Relaxed structures: In0.75Al0.25As/In0.1875Al0.8125As0.5Sb0.5 on In0.625Al0.375As(001)

Each layer is strained to the substrate's lattice, and an alloy is one quasirandom cell.

A superlattice of the two layers (Al25As36In23Sb12), relaxed in r2SCAN:
96
Lattice="8.3835 0 0 0 8.3835 0 0 0 36.1777" pbc="T T T"
In 4.163 8.317 0.646
In 0.004 4.204 0.739
Al 4.183 4.295 0.674
In 0.042 8.381 0.784
As 6.157 4.225 2.145
As 2.225 4.232 2.172
As 6.246 8.375 2.224
As 2.152 8.365 2.303
In 6.201 2.123 3.731
In 2.185 2.137 3.762
In 2.166 6.263 3.848
In 6.228 6.28 3.78
As 8.375 2.116 5.184
As 8.362 6.281 5.276
As 4.203 2.108 5.442
As 4.229 6.289 5.494
Al 4.212 0.027 6.805
In 8.356 0.039 6.782
Al 4.215 4.177 6.807
In 8.353 4.165 6.79
As 2.198 0.008 8.201
As 2.192 4.19 8.183
As 6.176 0.108 8.296
As 6.184 4.089 8.279
Al 6.233 2.113 9.749
In 6.232 6.278 9.741
In 2.15 2.11 9.76
In 2.155 6.279 9.751
As 8.278 2.099 11.124
As 8.381 6.29 11.219
As 4.301 2.189 11.286
As 4.2 6.197 11.387
In 8.345 0.028 12.736
In 8.361 4.168 12.744
In 4.228 0.029 12.796
Al 4.213 4.165 12.765
As 2.197 4.156 14.177
As 6.182 4.177 14.234
As 2.076 0.024 14.268
As 6.308 0.009 14.374
In 2.109 2.11 15.821
In 2.128 6.264 15.754
In 6.266 2.139 15.886
In 6.254 6.24 15.852
As 0.034 6.172 17.33
As 0.024 2.195 17.4
As 4.153 6.301 17.431
As 4.158 2.075 17.454
Al 4.095 4.191 18.732
Al 0.105 4.211 18.791
In 0.01 8.348 18.82
Al 4.164 8.377 18.811
As 2.134 4.212 20.219
Sb 6.258 4.197 20.235
As 2.202 8.364 20.299
As 6.165 8.359 20.26
Al 2.139 2.113 21.578
Al 6.239 1.976 21.681
Al 2.2 6.272 21.653
Al 6.149 6.386 21.726
Sb 8.38 6.25 23.123
Sb 0.027 2.121 23.153
As 4.16 6.322 23.18
Sb 4.153 2.06 23.277
Al 4.203 4.336 24.633
Al 8.344 4.201 24.752
Al 4.104 8.231 24.763
In 0.092 8.361 24.897
Sb 2.127 4.311 26.231
Sb 6.225 4.228 26.33
As 2.245 8.22 26.348
Sb 6.164 8.347 26.428
In 2.243 2.011 27.775
Al 6.123 2.121 27.925
Al 2.143 6.349 27.911
Al 6.27 6.261 28.022
Sb 8.342 2.151 29.344
As 0.053 6.249 29.269
As 4.167 6.302 29.377
As 4.235 2.076 29.478
Al 4.109 4.215 30.732
Al 0.135 4.336 30.796
Al 4.198 8.354 30.823
In 8.38 8.273 30.951
As 2.147 4.241 32.227
Sb 6.287 4.246 32.225
As 2.252 8.349 32.337
As 6.134 8.32 32.357
Al 2.142 2.127 33.577
Al 6.258 2.018 33.665
Al 2.249 6.267 33.711
Al 6.13 6.345 33.827
Sb 0.033 2.076 35.144
Sb 0.027 6.314 35.147
Sb 4.173 2.207 35.241
As 4.157 6.192 35.281
